Relaxed structures from a DFT study of these cases:
- solid MgNb2(C2H6O)2(OEt)12 (C2H6O has SMILES CCO); molecular crystal, 1 formula unit per primitive cell, an ordered model of a disordered crystal
- gaseous MgNb2(C2H6O)2(OEt)12 (C2H6O has SMILES CCO); 1 formula unit per primitive cell, an ordered model of a disordered crystal

They can include metastable forms, forms that only their symmetry keeps from distorting, and reference structures, such as a clean host or a free molecule. Many lattices were held, and may come from another functional.

The crystal (MgNb2C28H72O14), relaxed in rev-vdW-DF2 with the lattice free:
{"group": "P-1", "cell": {"a": 8.582, "b": 11.183, "c": 11.249, "alpha": 82.69, "beta": 87.34, "gamma": 72.65}, "sites": [["C", "2i", 0.0437, 0.2018, 0.4905], ["C", "2i", 0.0674, 0.5538, 0.7525], ["C", "2i", 0.1249, 0.8141, 0.4838], ["C", "2i", 0.1809, 0.3155, 0.9937], ["C", "2i", 0.1828, 0.7176, 0.1302], ["C", "2i", 0.1901, 0.9837, 0.7562], ["C", "2i", 0.2087, 0.1966, 0.0825], ["C", "2i", 0.2127, 0.594, 0.7849], ["C", "2i", 0.2763, 0.9349, 0.8757], ["C", "2i", 0.3538, 0.6297, 0.114], ["C", "2i", 0.3821, 0.415, 0.4194], ["C", "2i", 0.3898, 0.9701, 0.3307], ["C", "2i", 0.4187, 0.3001, 0.3522], ["C", "2i", 0.4762, 0.844, 0.2863], ["H", "2i", 0.0151, 0.5128, 0.8335], ["H", "2i", 0.0314, 0.364, 0.2857], ["H", "2i", 0.0514, 0.3739, 0.9961], ["H", "2i", 0.0633, 0.22, 0.3928], ["H", "2i", 0.1061, 0.9284, 0.7418], ["H", "2i", 0.1194, 0.7456, 0.0429], ["H", "2i", 0.1301, 0.14, 0.0618], ["H", "2i", 0.1391, 0.8389, 0.3869], ["H", "2i", 0.1393, 0.1138, 0.5219], ["H", "2i", 0.1419, 0.8896, 0.5312], ["H", "2i", 0.1756, 0.6646, 0.8491], ["H", "2i", 0.1818, 0.2209, 0.1746], ["H", "2i", 0.187, 0.9437, 0.9502], ["H", "2i", 0.1876, 0.8062, 0.1623], ["H", "2i", 0.1949, 0.5481, 0.3258], ["H", "2i", 0.2201, 0.7254, 0.5123], ["H", "2i", 0.2558, 0.374, 0.0184], ["H", "2i", 0.2609, 0.0027, 0.3032], ["H", "2i", 0.2643, 0.6362, 0.7047], ["H", "2i", 0.2811, 0.9718, 0.6819], ["H", "2i", 0.3087, 0.5121, 0.8264], ["H", "2i", 0.3367, 0.1379, 0.0785], ["H", "2i", 0.3376, 0.2428, 0.3844], ["H", "2i", 0.347, 0.8346, 0.877], ["H", "2i", 0.3491, 0.543, 0.0792], ["H", "2i", 0.3601, 0.9893, 0.8909], ["H", "2i", 0.394, 0.9615, 0.4293], ["H", "2i", 0.3979, 0.3856, 0.5165], ["H", "2i", 0.4021, 0.3278, 0.2548], ["H", "2i", 0.4117, 0.7738, 0.3198], ["H", "2i", 0.4191, 0.603, 0.1999], ["H", "2i", 0.4261, 0.6762, 0.0508], ["H", "2i", 0.4481, 0.0423, 0.2939], ["H", "2i", 0.4541, 0.7592, 0.6323], ["H", "2i", 0.4647, 0.4727, 0.3902], ["H", "2i", 0.4768, 0.8518, 0.1868], ["Mg", "1g", 0, 0.5, 0.5], ["Nb", "2i", 0.1394, 0.2754, 0.7226], ["O", "2i", 0.0634, 0.3037, 0.547], ["O", "2i", 0.0911, 0.6582, 0.2129], ["O", "2i", 0.099, 0.1123, 0.752], ["O", "2i", 0.1113, 0.4645, 0.667], ["O", "2i", 0.2157, 0.4926, 0.4045], ["O", "2i", 0.2235, 0.2844, 0.8767], ["O", "2i", 0.3614, 0.2028, 0.6731]]}

A free molecule (28 C, 72 H, 1 Mg, 2 Nb and 14 O atoms), relaxed in rev-vdW-DF2:
117
pbc="F F F"
H -0.972 -2.408 -0.199
H 0.972 2.408 0.199
H -2.104 -5.017 -1.566
H -2.028 -4.778 0.201
H -1.629 -6.368 -0.496
H 6.036 -1.284 -4.041
H 5.878 -0.903 -2.303
H 5.656 -2.58 -2.875
H 5.408 -5.565 -1.64
H 4.186 -4.785 -2.69
H 3.706 -6.109 -1.595
H 0.682 -5.748 -5.219
H 1.636 -5.756 -3.708
H 2.252 -4.899 -5.146
H 2.104 5.017 1.566
H 2.028 4.778 -0.201
H 1.629 6.368 0.496
H -6.036 1.284 4.041
H -5.878 0.903 2.303
H -5.656 2.58 2.875
H -5.408 5.565 1.64
H -4.186 4.785 2.69
H -3.706 6.109 1.595
H -0.682 5.748 5.219
H -1.636 5.756 3.708
H -2.252 4.899 5.146
H -4.289 -2.216 1.802
H -3.797 -2.782 0.181
H -3.995 -1.032 0.499
H 4.289 2.216 -1.802
H 3.797 2.782 -0.181
H 3.995 1.032 -0.499
H -0.506 -0.203 -5.097
H 1.065 -0.817 -4.499
H 0.498 0.811 -4.025
H 3.304 -2.296 2.982
H 2.342 -3.324 1.876
H 1.542 -2.043 2.825
H 0.506 0.203 5.097
H -1.065 0.817 4.499
H -0.498 -0.811 4.025
H -3.304 2.296 -2.982
H -2.342 3.324 -1.876
H -1.542 2.043 -2.825
H 0.472 -5.128 0.145
H 0.395 -5.426 -1.602
H 3.837 -0.198 -3.616
H 3.583 -1.892 -4.128
H 4.247 -4.659 0.394
H 4.731 -3.335 -0.708
H 0.333 -3.279 -5.01
H -0.29 -4.125 -3.565
H -0.472 5.128 -0.145
H -0.395 5.426 1.602
H -3.837 0.198 3.616
H -3.583 1.892 4.128
H -4.247 4.659 -0.394
H -4.731 3.335 0.708
H -0.333 3.279 5.01
H 0.29 4.125 3.565
H -2.068 -1.058 2.07
H -1.85 -2.813 1.828
H 2.068 1.058 -2.07
H 1.85 2.813 -1.828
H -1.413 -0.223 -2.774
H -0.876 -1.843 -3.241
H 2.855 -0.299 1.514
H 3.629 -1.599 0.592
H 1.413 0.223 2.774
H 0.876 1.843 3.241
H -2.855 0.299 -1.514
H -3.629 1.599 -0.592
O 0.029 -3.473 -1.013
O 3.258 -1.499 -2.143
O 2.72 -3.785 -0.67
O 1.479 -3.095 -3.313
O -0.029 3.473 1.013
O -3.258 1.499 2.143
O -2.72 3.785 0.67
O -1.479 3.095 3.313
O -1.35 -1.576 0.228
O 1.35 1.576 -0.228
O 0.34 -0.846 -1.879
O 1.601 -1.311 0.228
O -0.34 0.846 1.879
O -1.601 1.311 -0.228
C -1.547 -5.281 -0.653
C 5.479 -1.522 -3.121
C 4.36 -5.23 -1.698
C 1.343 -5.146 -4.577
C 1.547 5.281 0.653
C -5.479 1.522 3.121
C -4.36 5.23 1.698
C -1.343 5.146 4.577
C -3.656 -1.986 0.929
C 3.656 1.986 -0.929
C 0.178 -0.223 -4.233
C 2.459 -2.306 2.275
C -0.178 0.223 4.233
C -2.459 2.306 -2.275
C -0.088 -4.869 -0.776
C 3.994 -1.255 -3.319
C 4.064 -4.214 -0.603
C 0.633 -3.876 -4.126
C 0.088 4.869 0.776
C -3.994 1.255 3.319
C -4.064 4.214 0.603
C -0.633 3.876 4.126
C -2.199 -1.879 1.35
C 2.199 1.879 -1.35
C -0.522 -0.82 -3.02
C 2.704 -1.327 1.135
C 0.522 0.82 3.02
C -2.704 1.327 -1.135
Nb 1.672 -2.4 -1.513
Nb -1.672 2.4 1.513
Mg 0 0 0

A free molecule (28 C, 72 H, 1 Mg, 2 Nb and 14 O atoms), relaxed in rev-vdW-DF2:
117
pbc="F F F"
H -0.996 -2.393 -0.226
H 0.921 2.434 0.197
H -0.889 -4.658 1.217
H 0.88 -4.865 1.075
H -0.212 -6.26 0.819
H 5.67 -2.365 -2.887
H 5.955 -1.093 -4.106
H 5.76 -0.654 -2.386
H 3.764 -5.97 -1.87
H 5.443 -5.358 -1.896
H 4.177 -4.556 -2.875
H 2.165 -4.863 -5.167
H 0.591 -5.708 -5.225
H 1.547 -5.694 -3.715
H 0.956 4.697 -1.198
H -0.819 4.907 -1.149
H 0.261 6.3 -0.845
H -3.603 -0.32 4.033
H -5.004 -0.347 2.925
H -5.2 0.243 4.6
H -5.459 5.518 1.757
H -4.189 4.782 2.78
H -3.783 6.133 1.689
H -0.602 5.769 5.18
H -1.569 5.753 3.676
H -2.187 4.945 5.141
H -4.127 -2.85 1.73
H -3.215 -3.592 0.389
H -4.057 -2.038 0.139
H 4.091 2.78 -1.747
H 3.227 3.536 -0.384
H 3.991 1.936 -0.176
H -0.545 -0.026 -5.089
H 1.016 -0.688 -4.516
H 0.473 0.926 -3.972
H 1.775 -2.044 2.78
H 3.561 -2.109 2.807
H 2.636 -3.229 1.763
H -1.147 0.764 4.493
H -0.655 -0.872 3.961
H 0.384 0.05 5.083
H -1.782 2.067 -2.798
H -3.562 2.213 -2.865
H -2.609 3.301 -1.81
H 0.642 -5.393 -1.359
H -1.126 -5.163 -1.248
H 3.679 -0.162 -3.734
H 3.553 -1.888 -4.172
H 4.277 -4.642 0.209
H 4.701 -3.229 -0.801
H 0.245 -3.237 -5.055
H -0.368 -4.058 -3.59
H -0.707 5.453 1.29
H 1.065 5.21 1.273
H -3.688 2.198 4.097
H -5.112 2.171 3.013
H -4.297 4.682 -0.303
H -4.712 3.329 0.789
H -0.292 3.291 5.029
H 0.324 4.092 3.555
H -2.506 -0.911 1.76
H -1.668 -2.458 2.054
H 2.38 0.923 -1.805
H 1.615 2.515 -2.066
H -1.464 -0.141 -2.777
H -0.926 -1.744 -3.3
H 2.814 -0.166 1.402
H 3.638 -1.378 0.406
H 1.325 0.118 2.778
H 0.846 1.744 3.292
H -2.93 0.253 -1.423
H -3.722 1.511 -0.458
O 0.006 -3.448 -1.042
O 3.191 -1.438 -2.204
O 2.706 -3.749 -0.772
O 1.402 -3.023 -3.369
O -0.069 3.503 1.022
O -3.317 1.61 2.169
O -2.715 3.861 0.721
O -1.463 3.08 3.352
O -1.394 -1.562 0.187
O 1.304 1.597 -0.216
O 0.285 -0.797 -1.897
O 1.57 -1.281 0.194
O -0.388 0.84 1.88
O -1.667 1.327 -0.2
C -0.091 -5.176 0.662
C 5.413 -1.335 -3.178
C 4.382 -5.06 -1.918
C 1.256 -5.098 -4.593
C 0.13 5.218 -0.688
C -4.517 0.216 3.736
C -4.398 5.226 1.795
C -1.279 5.162 4.558
C -3.481 -2.633 0.864
C 3.441 2.577 -0.882
C 0.137 -0.092 -4.225
C 2.673 -2.205 2.162
C -0.288 0.136 4.213
C -2.684 2.276 -2.201
C -0.154 -4.844 -0.823
C 3.913 -1.19 -3.39
C 4.065 -4.135 -0.752
C 0.551 -3.818 -4.162
C 0.114 4.896 0.801
C -4.185 1.631 3.283
C -4.078 4.233 0.685
C -0.594 3.87 4.134
C -2.24 -1.876 1.305
C 2.161 1.892 -1.331
C -0.572 -0.73 -3.039
C 2.735 -1.201 1.02
C 0.455 0.743 3.031
C -2.815 1.288 -1.051
Nb 1.618 -2.356 -1.561
Nb -1.688 2.425 1.538
Mg -0.05 0.021 -0.008
